Relaxed structures: amorphous SiO2/HfO2 with an oxide layer of 50% Sr and 50% Tc

Each slab has the added oxide between SiO2 below and HfO2 above. Learned potentials melted, quenched and relaxed it. DFT then relaxed only its middle, for up to 12 steps.

A slab (Hf24O114Si24Sr4Tc4), relaxed in r2SCAN:
170
Lattice="10.5 0 0 0 10.5 0 0 0 31" pbc="T T F"
O 8.393 4.509 5.262
O 8.244 7.063 5.252
O 7.973 9.884 5.337
O 0.347 5.81 5.473
O 7.394 2.097 5.604
O 5.726 4.216 5.737
O 3.001 4.612 5.766
Si 9.213 5.822 5.788
O 9.852 1.128 5.94
Si 7.237 3.66 6.041
Si 8.248 0.815 6.113
Si 8.273 8.459 6.093
O 0.649 3.451 6.184
Si 1.443 4.853 6.277
O 4.195 2.248 6.373
Si 4.308 3.884 6.46
O 9.821 8.393 6.53
Si 0.405 1.994 6.82
O 1.873 1.411 7.071
O 1.326 9.439 7.34
O 9.158 5.789 7.415
Si 3.43 1.327 7.461
O 7.431 8.527 7.509
O 3.8 10.243 7.565
O 7.784 0.582 7.666
O 7.485 3.846 7.653
O 1.698 5.361 7.807
Si 0.031 8.687 7.933
O 4.382 4.26 8.064
O 3.086 7.684 8.127
O 10.147 2.132 8.216
Si 2.68 9.255 8.188
Si 8.338 4.94 8.511
Si 7.905 9.722 8.547
Si 1.965 6.646 8.746
O 0.535 7.417 8.803
O 3.798 1.893 8.933
O 9.495 9.501 8.877
Si 4.562 3.268 9.361
O 9.464 4.276 9.461
O 7.481 5.819 9.544
Si 9.833 2.717 9.679
O 6.073 2.822 9.726
O 2.468 9.784 9.723
O 7.005 9.316 9.867
O 2.434 6.432 10.261
O 8.515 2.077 10.38
O 0.647 2.584 10.579
O 3.983 4.045 10.63
O 4.811 7.751 10.582
Si 7.098 2.645 10.964
Si 6.27 8.364 10.99
Si 7.708 5.661 11.157
Si 3.433 7.179 11.303
Si 2.841 10.094 11.276
O 4.294 0.292 11.518
O 7.285 4.161 11.601
O 6.994 7.042 11.646
O 10.2 8.634 11.593
O 9.225 5.899 11.754
O 1.846 0.694 11.93
O 6.582 1.511 11.979
Si 1.239 2.225 12.038
O 2.84 8.575 11.952
Si 3.713 4.282 12.226
O 6.188 9.31 12.312
O 3.686 5.972 12.373
Si 5.594 0.343 12.512
O 2.317 3.385 12.468
Tc 9.865 7.387 12.668
O 0.109 2.247 13.165
O 4.708 3.694 13.284
O 0.79 6.923 13.415
O 8.793 7.964 13.841
O 5.314 0.453 14.078
Sr 5.157 7.95 14.476
O 6.608 5.628 14.662
Sr 3.673 2.174 14.782
O 6.671 2.708 15.036
O 2.936 8.291 15.042
O 1.451 0.654 15.084
O 8.704 0.747 15.068
Hf 10.301 1.798 15.056
O 9.417 3.799 15.184
Tc 6.247 4.271 15.65
O 1.417 5.041 15.698
Hf 6.872 0.597 15.925
O 9.585 6.38 15.865
O 6.606 9.224 15.861
O 4.585 4.212 16.04
Hf 1.849 9.441 16.012
Tc 10.332 4.888 16.212
O 5.015 1.273 16.821
O 0.542 2.755 16.79
O 7.115 4.422 17.113
Sr 8.352 8.24 17.089
O 5.467 6.584 17.167
O 0.299 8.842 17.153
O 3.052 10.053 17.425
O 7.96 0.503 17.644
Si 3.995 0.759 17.942
O 10.143 4.953 17.988
O 2.964 1.856 18.63
O 0.392 0.584 18.73
Hf 0.926 2.554 18.747
O 4.41 4.664 18.813
Tc 5.165 6.226 18.79
Hf 0.548 9.066 19.148
O 1.738 7.38 19.201
O 4.374 7.717 19.216
O 4.678 0.248 19.329
O 9.59 7.593 19.31
Hf 8.865 0.841 19.351
O 7.135 8.838 19.424
O 9.55 2.681 19.544
O 1.667 4.386 19.501
O 6.756 6.086 19.516
Hf 0.333 5.949 19.77
O 7.249 1.298 20.373
Sr 7.503 3.818 20.569
O 2.01 9.562 20.563
Hf 6.224 10.117 20.634
Hf 3.144 0.76 20.738
Hf 3.234 3.973 20.717
O 9.678 9.839 20.698
Hf 7.951 7.501 20.782
O 1.831 2.252 20.892
Hf 2.988 7.713 20.852
O 9.307 5.656 21.014
O 4.155 5.893 20.995
O 4.493 2.428 21.074
O 4.43 9.42 21.442
O 1.357 6.469 21.505
O 7.169 9.002 21.987
O 6.762 6.506 22.192
O 9.11 7.694 22.461
O 8.47 3.562 22.646
O 3.304 4.109 22.73
O 5.935 0.728 22.839
O 5.832 4.175 22.849
Hf 9.729 9.639 22.805
O 3.321 0.73 22.89
O 8.642 0.832 22.868
O 3.371 7.579 22.854
O 0.55 4.202 23.073
Hf 10.38 6.198 23.056
Hf 4.811 2.456 23.226
Hf 9.979 2.4 23.333
Hf 4.917 5.989 23.256
O 0.622 0.543 23.398
O 0.643 8.147 23.603
Hf 4.718 9.668 23.569
Hf 7.493 7.411 23.927
O 5.517 7.937 24.058
Hf 7.404 4.103 24.251
O 8.796 5.835 24.264
Hf 7.272 0.789 24.404
Hf 2.098 4.205 24.375
O 8.232 9.31 24.366
Hf 2.197 0.925 24.537
Hf 2.338 7.551 24.513
O 6.165 2.541 24.734
O 3.444 2.526 24.766
O 3.523 5.817 24.775
O 6.366 5.777 24.753
O 1.068 5.96 24.817
O 0.967 2.535 24.938
O 8.64 2.459 24.886
O 2.899 9.506 24.961
O 5.655 10.346 25.144

A slab (Hf24O114Si24Sr4Tc4), relaxed in r2SCAN:
170
Lattice="10.5 0 0 0 10.5 0 0 0 31" pbc="T T F"
O 4.413 2.258 5.371
O 3.94 5.146 5.421
O 2.058 3.404 5.56
O 4.41 7.723 5.676
O 2.868 0.084 5.832
O 1.858 6.798 5.831
O 5.436 10.142 5.763
Si 3.628 3.621 5.905
O 9.622 7.086 5.879
O 7.02 7.79 6.037
Si 4.308 0.776 6.12
O 0.536 1.276 6.069
Si 3.434 6.524 6.157
O 0.703 9.109 6.25
Si 5.616 8.594 6.326
O 10.113 3.799 6.401
Si 0.883 2.815 6.489
O 7.891 5.193 6.51
Si 0.564 7.515 6.507
Si 8.194 6.815 6.631
Si 1.424 10.497 6.568
O 8.135 2.381 7.222
Si 8.693 3.921 7.174
O 3.928 3.719 7.494
O 4.317 1.161 7.712
O 3.536 6.479 7.767
O 5.439 8.671 7.943
O 1.507 2.741 8.005
O 0.491 7.145 8.104
O 1.609 0.13 8.19
O 6.822 0.281 8.24
O 8.406 7.182 8.211
Si 4.563 2.6 8.449
Si 7.302 1.797 8.506
O 6.127 2.892 8.546
O 8.848 4.271 8.735
Si 1.221 1.483 8.993
Si 9.74 7.282 9.15
Si 6.03 9.64 9.094
O 10.139 1.559 9.203
Si 3.653 6.53 9.346
O 5.23 6.568 9.824
O 9.806 8.737 9.866
O 4.098 2.648 9.967
O 3.047 5.189 10.04
O 2.759 7.744 9.988
O 7.815 1.708 10.054
O 7.056 8.944 10.127
O 4.811 10.152 10.055
Si 8.824 4.691 10.288
O 9.698 6.089 10.287
O 1.88 1.561 10.476
Si 9.337 1.794 10.584
O 7.306 5.037 10.776
O 9.463 3.375 11.086
Si 6.023 5.972 11.132
Si 3.175 2.226 11.2
Si 9.963 9.339 11.382
O 9.813 0.492 11.472
Si 2.345 7.943 11.564
Si 3.268 5.093 11.651
Si 7.093 8.71 11.733
Si 4.531 10.107 11.657
O 0.903 8.671 11.813
O 4.869 5.192 11.977
O 6.557 7.218 12.031
O 3.975 1.095 12.084
O 2.82 3.568 12.068
O 3.497 8.961 12.107
O 2.501 6.434 12.246
O 8.633 8.848 12.218
O 6 9.801 12.378
O 6.641 3.207 13.394
O 0.25 9.804 14.355
Sr 5.865 1.084 14.617
O 8.667 4.817 14.557
O 8.127 0.231 14.673
O 3.679 10.29 14.657
Tc 7.157 4.091 14.794
O 5.959 5.276 15.178
O 0.637 6.298 15.345
Tc 9.541 10.155 15.486
O 0.639 3.527 15.637
O 3.332 7.918 15.913
O 7.213 2.876 16.008
Tc 3.783 9.553 16.195
Tc 0.599 5.035 16.446
O 9.156 8.783 16.409
O 10.116 0.823 16.625
O 4.523 1.547 16.555
O 5.428 9.479 16.678
Sr 4.423 5.993 17.039
O 2.108 5.014 17.39
O 9.71 5.102 17.449
O 2.608 10.104 17.361
Sr 1.817 2.01 17.452
O 5.665 4.132 17.866
Hf 5.298 2.19 18.195
O 6.877 1.029 19.033
O 3.533 3.035 19.028
Sr 9.469 9.838 18.983
O 0.993 8.546 19.246
O 1.026 0.766 19.33
O 0.639 3.387 19.295
O 4.198 8.602 19.34
O 7.391 8.726 19.343
O 4.233 0.7 19.403
O 4.182 5.769 19.444
O 7.806 3.482 19.466
O 7.775 6.017 19.457
O 0.698 5.879 19.581
Hf 6.186 4.784 19.714
Hf 2.446 9.766 19.743
Hf 2.339 4.636 19.8
Hf 9.47 4.675 19.834
Hf 5.839 9.801 19.863
O 5.681 3.089 20.711
Hf 0.58 1.986 20.908
Hf 7.667 1.983 20.881
Hf 0.674 7.379 20.94
Hf 3.952 2.018 21
Hf 4.176 7.236 20.982
Hf 7.734 7.439 20.95
O 9.466 8.418 21.019
O 9.299 0.749 21.149
O 2.331 3.219 21.272
O 9.462 3.229 21.253
O 2.483 8.437 21.289
O 5.863 8.421 21.349
O 2.434 0.609 21.413
O 5.98 0.642 21.443
O 2.488 5.893 21.416
O 5.914 5.896 21.413
O 9.405 5.92 21.44
O 0.659 1.809 23.07
O 4.16 1.806 23.068
O 7.661 1.806 23.068
O 0.659 7.059 23.078
O 4.159 7.057 23.073
O 7.664 7.056 23.076
O 0.661 4.533 23.27
O 4.16 4.532 23.269
O 7.663 4.531 23.268
O 0.662 9.781 23.267
O 4.162 9.781 23.265
O 7.665 9.78 23.268
Hf 2.412 0.396 23.553
Hf 5.914 0.394 23.552
Hf 9.413 0.396 23.555
Hf 2.411 5.647 23.561
Hf 5.912 5.645 23.559
Hf 9.412 5.647 23.562
Hf 0.661 3.059 24.656
Hf 4.161 3.057 24.654
Hf 7.662 3.057 24.654
Hf 0.662 8.312 24.66
Hf 4.162 8.31 24.657
Hf 7.664 8.309 24.659
O 2.414 1.765 25.024
O 5.911 1.765 25.022
O 9.409 1.764 25.027
O 2.417 7.016 25.033
O 5.909 7.017 25.027
O 9.41 7.014 25.036
O 2.41 4.205 25.084
O 5.911 4.205 25.082
O 9.412 4.205 25.084
O 2.411 9.458 25.08
O 5.913 9.458 25.079
O 9.414 9.456 25.083

A slab (Hf24O114Si24Sr4Tc4), relaxed in r2SCAN:
170
Lattice="10.5 0 0 0 10.5 0 0 0 31" pbc="T T F"
O 0.461 9.756 5.302
O 0.655 1.933 5.407
O 9.621 7.134 5.497
O 3.019 0.403 5.735
O 9.746 4.379 5.801
Si 1.363 0.512 5.911
Si 9.87 8.713 5.995
O 8.379 9.39 5.985
Si 10.28 2.947 6.392
Si 9.252 5.818 6.445
O 5.738 10.232 6.414
Si 4.124 10.233 6.792
O 8.962 2.128 6.93
O 7.651 5.815 6.85
O 4.944 6.432 6.928
O 3.642 8.702 6.853
Si 7.14 9.61 7.042
O 2.16 6.698 7.391
O 0.056 8.493 7.448
O 1.25 0.537 7.528
Si 6.43 6.566 7.643
Si 3.674 7.267 7.563
O 0.745 3.134 7.707
O 6.796 8.162 7.706
O 10.139 5.967 7.801
Si 0.728 7.141 8.044
O 7.773 0.113 8.156
O 4.055 0.388 8.286
Si 8.644 1.46 8.382
Si 0.999 1.764 8.564
O 10.058 1.383 9.179
O 6.143 5.999 9.164
O 3.961 7.389 9.159
O 7.778 2.3 9.45
O 2.233 1.705 9.594
O 0.942 7.57 9.615
Si 3.335 0.492 9.719
O 3.645 4.945 9.814
Si 4.722 6.188 9.956
O 2.539 9.63 10.13
O 0.93 4.423 10.498
Si 1.19 8.858 10.547
O 4.517 0.724 10.773
O 0.005 9.996 10.789
Si 2.488 4.513 10.889
Si 7.967 2.558 11.052
O 8.852 3.893 11.192
O 6.393 2.537 11.514
O 4.961 6.522 11.531
O 3.054 3.146 11.57
Si 10.263 4.509 11.735
Si 5.532 1.209 11.926
O 8.64 1.448 12.063
O 2.604 5.636 12.095
O 1.067 8.498 12.188
O 6.521 0.031 12.416
O 10.128 5.918 12.392
Si 10.487 9.785 12.41
O 0.417 3.411 12.799
Si 4.082 5.942 12.789
Si 3.792 3.087 12.992
O 9.036 9.649 13.083
Si 7.938 0.426 13.173
O 4.607 1.724 13.163
O 4.708 4.437 13.177
O 0.909 0.166 13.485
Sr 1.115 6.825 13.958
O 3.756 6.661 14.149
O 2.721 3.168 14.198
Si 1.092 3.442 14.248
O 7.728 0.916 14.661
O 0.503 2.198 15.122
O 0.912 4.755 15.129
Tc 1.032 0.31 15.343
O 5.562 10.214 15.41
O 8.736 4.368 15.536
O 6.518 5.91 15.584
O 9.077 7.121 15.647
O 1.293 8.958 15.635
Sr 4.29 4.779 15.741
O 2.519 0.781 15.938
O 5.898 2.562 15.927
Tc 8.109 5.802 16.161
O 10.243 0.363 16.45
Tc 6.25 0.924 16.35
O 4.006 7.724 16.951
Sr 0.14 3.746 17.171
O 6.764 8.043 17.225
O 7.688 0.597 17.311
O 2.732 4.119 17.321
Hf 2.082 8.244 17.533
Sr 9.093 9.023 17.607
O 5.105 0.764 17.764
O 1.009 6.666 17.811
O 8.306 5.634 17.919
Tc 5.382 7.502 18.093
O 1.126 9.771 18.225
O 5.287 5.806 18.264
O 1.507 2.282 18.639
Si 2.682 3.397 18.702
O 4.775 8.594 19.289
O 3.886 2.709 19.538
O 2.501 7.854 19.576
Hf 0.997 0.601 19.708
O 6.794 7.282 19.717
Hf 4.905 0.795 19.83
O 9.71 2.066 19.806
O 9.875 7.494 19.754
O 6.627 10.087 19.753
O 9.636 10.078 19.754
O 6.53 2.167 19.927
O 2.304 4.57 19.896
Hf 1.17 6.356 19.879
O 2.977 0.134 19.983
O 10.184 4.912 20.091
Hf 8.379 6.167 20.118
Hf 8.101 0.796 20.331
O 7.964 4.545 21.183
Hf 9.864 3.321 21.301
Hf 6.343 8.627 21.305
Hf 3.094 8.9 21.299
Hf 3.232 3.459 21.441
Hf 9.889 8.773 21.401
O 1.116 9.849 21.438
Hf 6.323 3.447 21.451
O 4.775 4.644 21.484
O 4.826 9.994 21.509
O 1.225 2.47 21.686
O 4.667 2.056 21.834
O 1.132 7.179 21.768
O 8.268 7.262 21.828
O 4.643 7.525 21.845
O 8.143 9.84 21.771
O 8.213 2.114 21.912
O 2.94 3.264 23.487
O 6.442 3.264 23.488
O 9.943 3.262 23.49
O 2.943 8.514 23.485
O 6.446 8.515 23.484
O 9.945 8.515 23.483
O 2.942 0.737 23.68
O 6.444 0.739 23.682
O 9.942 0.735 23.684
O 2.943 5.987 23.683
O 6.441 5.987 23.682
O 9.94 5.987 23.684
Hf 1.192 1.851 23.971
Hf 4.693 1.851 23.969
Hf 8.194 1.852 23.973
Hf 1.192 7.1 23.968
Hf 4.692 7.102 23.969
Hf 8.19 7.101 23.97
Hf 2.942 4.514 25.072
Hf 6.44 4.514 25.072
Hf 9.941 4.514 25.074
Hf 2.942 9.765 25.07
Hf 6.443 9.765 25.07
Hf 9.942 9.762 25.071
O 1.192 3.219 25.444
O 4.691 3.218 25.442
O 8.193 3.22 25.445
O 1.192 8.469 25.439
O 4.694 8.47 25.44
O 8.193 8.47 25.441
O 1.193 0.41 25.497
O 4.692 0.411 25.494
O 8.192 0.411 25.499
O 1.192 5.66 25.495
O 4.692 5.66 25.497
O 8.188 5.66 25.498

A slab (Hf24O114Si24Sr4Tc4), relaxed in r2SCAN:
170
Lattice="10.5 0 0 0 10.5 0 0 0 31" pbc="T T F"
O 3.448 8.718 5.333
O 0.634 7.739 5.488
O 6.03 9.548 5.463
O 8.596 8.468 5.822
O 4.009 0.845 5.93
Si 4.506 9.771 6.044
O 7.993 0.663 6.095
Si 2.166 7.961 6.059
O 9.42 3.087 6.213
Si 7.485 9.611 6.236
O 9.349 5.873 6.305
O 2.666 6.396 6.285
O 3.148 3.468 6.397
Si 9.773 7.464 6.377
O 10.472 0.589 6.479
Si 9.185 1.55 6.773
Si 3.411 1.947 6.992
Si 9.834 4.478 7.018
Si 2.521 4.906 6.993
O 0.948 4.583 7.167
O 1.863 9.152 7.173
Si 1.078 0.036 7.535
O 4.611 9.432 7.642
O 2.069 1.305 7.65
O 7.209 9.273 7.799
O 10.144 7.732 7.954
O 4.399 2.02 8.29
O 8.902 1.745 8.373
O 3.348 5.159 8.351
O 9.188 4.302 8.507
Si 5.838 8.989 8.597
O 0.243 10.16 8.875
O 5.655 7.423 8.985
Si 10.217 8.682 9.277
Si 9.086 2.955 9.462
Si 4.023 2.011 9.833
Si 3.158 4.906 9.913
O 5.831 9.826 10.002
O 3.445 0.464 10.054
O 8.867 8.809 10.189
O 10.495 2.559 10.305
O 3.198 3.31 10.259
O 1.683 5.422 10.312
O 0.851 8.075 10.281
Si 5.567 6.747 10.509
O 7.981 3.058 10.566
O 4.375 5.632 10.621
O 6.943 5.836 10.671
Si 4.794 0.118 10.919
O 5.307 1.72 10.869
O 9.623 5.524 11.164
Si 0.688 5.4 11.576
Si 8.134 5.853 11.733
O 5.32 7.793 11.66
O 1.931 1.448 11.782
Si 0.642 2.457 11.771
Si 8.612 8.874 11.822
Si 0.931 8.223 11.88
O 0.95 3.972 12.303
O 8.172 7.377 12.323
Sr 7.469 1.926 12.4
O 2.148 9.159 12.374
O 7.616 9.972 12.394
O 4.219 0.02 12.475
O 1.055 6.716 12.501
O 10.135 9.011 12.47
Si 2.563 0.211 12.633
O 10.224 1.767 12.997
O 7.871 4.851 13.048
Sr 5.934 8.448 13.777
O 1.929 0.564 14.104
Si 0.534 1.449 14.448
Si 7.965 5.348 14.615
O 1.017 2.971 14.852
O 9.648 5.205 14.911
O 7.214 6.688 14.863
O 4.355 9.977 15.282
Sr 1.062 8.901 15.37
O 10.264 0.639 15.548
O 7.403 4.127 15.605
O 9.391 7.912 15.679
O 7.032 9.415 15.944
Tc 0.286 4.277 16.011
O 2.832 7.502 16.119
O 1.975 4.83 16.153
O 9.869 3.016 16.702
Tc 8.114 8.343 16.731
Tc 4.001 10.018 16.948
O 2.312 10.257 17.049
O 7.062 1.954 17.102
Tc 6.986 3.615 17.339
O 7.354 7.018 17.415
O 5.451 4.397 17.521
O 0.091 5.255 17.532
Hf 2.094 6.524 17.53
O 4.711 0.979 17.562
O 4.779 8.612 17.646
O 0.715 7.935 17.686
O 8.857 9.221 18.092
Sr 10.035 1.087 18.317
O 8.278 4.16 18.321
O 3.554 6.417 19.094
O 3.64 2.991 19.448
O 6.229 2.99 19.381
O 0.701 3.105 19.397
O 3.57 10.023 19.447
O 8.99 6.508 19.513
Hf 10.315 8.151 19.53
O 1.036 6.376 19.569
O 6.042 6.494 19.632
O 0.701 9.96 19.554
O 6.111 10.002 19.564
Hf 10.185 4.814 19.729
Hf 4.735 1.232 19.786
Hf 4.812 4.71 19.781
Hf 4.877 8.281 19.776
O 8.452 1.274 20.431
O 8.63 8.504 20.844
Hf 2.08 2.923 20.938
Hf 7.542 6.571 20.933
Hf 7.435 2.917 21.039
O 8.612 4.538 20.999
Hf 2.083 10.068 20.972
Hf 7.46 10.088 21.013
Hf 2.33 6.493 21.08
O 3.355 1.252 21.226
O 3.384 4.77 21.195
O 3.429 8.185 21.154
O 6.074 4.655 21.424
O 0.869 8.172 21.415
O 0.911 1.273 21.513
O 6.045 1.302 21.473
O 0.826 4.731 21.465
O 6.156 8.248 21.462
O 2 2.996 23.113
O 7.25 2.986 23.114
O 2.003 6.485 23.108
O 7.252 6.488 23.111
O 2.002 9.988 23.112
O 7.253 9.982 23.113
O 4.725 2.986 23.307
O 9.973 2.991 23.304
O 4.727 6.486 23.304
O 9.976 6.488 23.301
O 4.727 9.985 23.304
O 9.978 9.991 23.307
Hf 0.591 1.241 23.597
Hf 5.841 1.235 23.598
Hf 0.594 4.74 23.594
Hf 5.842 4.737 23.597
Hf 0.594 8.237 23.592
Hf 5.845 8.235 23.597
Hf 3.257 2.987 24.695
Hf 8.507 2.988 24.697
Hf 3.258 6.485 24.693
Hf 8.51 6.486 24.694
Hf 3.258 9.984 24.695
Hf 8.508 9.986 24.696
O 1.964 1.243 25.066
O 4.404 1.234 25.12
O 7.214 1.236 25.067
O 9.655 1.239 25.122
O 1.965 4.743 25.07
O 4.407 4.736 25.121
O 7.216 4.74 25.067
O 9.658 4.738 25.12
O 1.966 8.237 25.064
O 4.407 8.235 25.121
O 7.217 8.237 25.071
O 9.658 8.236 25.117

A slab (Hf24O114Si24Sr4Tc4), relaxed in r2SCAN:
170
Lattice="10.5 0 0 0 10.5 0 0 0 31" pbc="T T F"
O 0.962 0.732 5.436
O 6.463 9.793 5.382
O 8.982 10.395 5.443
O 8.366 7.775 5.62
O 3.79 0.089 5.664
O 9.45 2.54 5.684
O 7.145 3.904 5.763
Si 9.97 1.032 6.043
O 9.337 5.275 5.993
Si 7.912 9.303 5.961
O 4.889 5.607 6.066
O 4.597 8.189 6.11
Si 5.062 9.721 6.22
Si 2.286 0.317 6.3
O 4.737 3.018 6.306
Si 8.681 3.822 6.331
Si 5.747 4.28 6.498
Si 9.066 6.73 6.675
Si 4.341 6.861 6.971
O 0.046 7.358 7.005
O 1.889 9.407 7.011
O 2.49 1.681 7.173
O 2.732 6.909 7.316
Si 3.699 2.698 7.496
Si 1.471 7.931 7.569
O 7.829 9.237 7.595
O 9.979 0.842 7.659
O 5.452 10.163 7.759
O 8.011 6.479 7.934
O 8.748 3.639 7.951
O 3.157 4.156 8.036
O 6.177 4.528 8.049
O 5.326 6.929 8.281
Si 6.807 9.943 8.649
O 4.516 2.015 8.715
O 0.675 4.201 8.675
Si 6.609 5.971 8.655
Si 9.438 0.886 9.18
Si 9.735 3.79 9.221
O 1.378 8.362 9.165
O 7.825 0.575 9.285
Si 2.182 4.294 9.349
O 2.593 0.302 9.709
O 9.71 2.304 9.905
O 6.385 8.983 9.898
Si 3.507 1.668 9.989
O 10.365 10.315 10.047
O 2.42 2.854 10.145
Si 1.437 9.722 10.05
O 6.788 5.786 10.2
O 9.257 4.863 10.33
O 2.373 5.54 10.259
O 4.442 1.559 11.297
Si 5.78 8.719 11.38
O 4.289 9.285 11.534
O 1.652 9.306 11.628
Si 6.343 5.734 11.738
Si 9.245 5.577 11.785
O 9.95 6.979 11.938
O 5.72 7.213 11.959
O 5.308 4.6 12.141
Sr 1.884 6.363 12.347
O 7.974 2.556 12.372
O 6.872 9.447 12.36
Sr 9.508 9.377 12.449
O 7.779 5.554 12.495
Si 3.03 9.404 12.607
O 10.102 4.399 12.699
Si 4.353 1.47 12.926
O 3.158 0.399 13.231
O 10.335 1.476 13.15
Tc 9.336 2.836 13.295
O 5.765 0.94 13.538
O 4.065 2.865 13.631
O 2.972 8.203 13.61
Si 4.612 4.409 13.659
O 3.375 5.392 13.826
Si 6.558 10.079 13.864
O 0.377 9.198 14.439
O 8.022 10.078 14.554
O 5.727 4.819 14.732
O 8.851 3.06 14.912
O 5.749 9.118 14.882
O 10.208 6.648 15.191
Sr 4.362 7.011 15.327
O 1.092 4.285 15.478
Tc 0.209 8.159 15.786
Sr 7.485 4.851 16.216
Hf 7.291 8.923 16.305
O 6.813 7.104 16.476
O 1.71 8.099 16.567
O 3.407 4.775 16.773
O 9.397 8.789 16.773
Tc 1.774 4.385 17.002
O 5.969 3.18 17.427
O 1.424 2.815 17.709
O 0.967 5.75 17.748
O 6.526 9.838 17.818
O 7.936 1.854 18.508
Tc 6.571 2.75 18.956
O 7.63 4.481 19.141
O 5.506 1.437 19.54
O 2.485 0.782 19.588
O 2.423 4.367 19.555
O 5.086 7.645 19.586
O 7.595 7.672 19.556
O 2.343 7.897 19.594
O 10.394 7.892 19.636
O 10.43 0.837 19.678
O 10.398 4.296 19.706
Hf 6.357 9.261 19.679
O 5.284 4.24 19.755
Hf 1.199 2.578 19.878
Hf 1.168 6.101 19.939
Hf 6.383 6.005 20.019
Hf 1.234 9.617 20.07
O 7.825 2.555 20.925
O 7.905 9.795 20.856
Hf 3.847 0.946 21.14
Hf 9.053 0.938 21.14
Hf 3.781 4.264 21.139
Hf 8.967 4.258 21.069
Hf 3.696 7.823 21.118
Hf 9.034 7.836 21.055
O 5.12 9.667 21.34
O 2.528 2.585 21.368
O 7.852 5.979 21.359
O 2.604 6.089 21.377
O 10.361 6.141 21.547
O 2.6 9.601 21.503
O 10.35 2.599 21.598
O 5.111 6.079 21.608
O 10.348 9.579 21.611
O 4.97 2.575 21.709
O 9.188 0.853 23.239
O 9.188 4.348 23.24
O 9.19 7.846 23.237
O 3.935 0.847 23.254
O 3.936 4.336 23.261
O 3.938 7.835 23.253
O 1.213 0.849 23.449
O 6.459 0.849 23.437
O 6.461 4.347 23.443
O 1.216 7.849 23.444
O 6.462 7.845 23.433
O 1.214 4.347 23.452
Hf 0.097 2.599 23.731
Hf 5.341 2.597 23.739
Hf 0.099 6.099 23.727
Hf 5.343 6.095 23.738
Hf 0.1 9.598 23.729
Hf 5.345 9.595 23.731
Hf 2.681 0.845 24.84
Hf 7.929 0.849 24.822
Hf 2.679 4.344 24.845
Hf 7.932 4.349 24.825
Hf 2.68 7.844 24.838
Hf 7.932 7.848 24.82
O 3.972 2.589 25.218
O 9.219 2.602 25.197
O 3.971 6.093 25.213
O 9.22 6.102 25.191
O 3.972 9.59 25.201
O 9.219 9.599 25.189
O 1.528 2.596 25.268
O 6.78 2.598 25.259
O 1.528 6.099 25.265
O 6.781 6.102 25.259
O 1.529 9.596 25.266
O 6.781 9.598 25.252
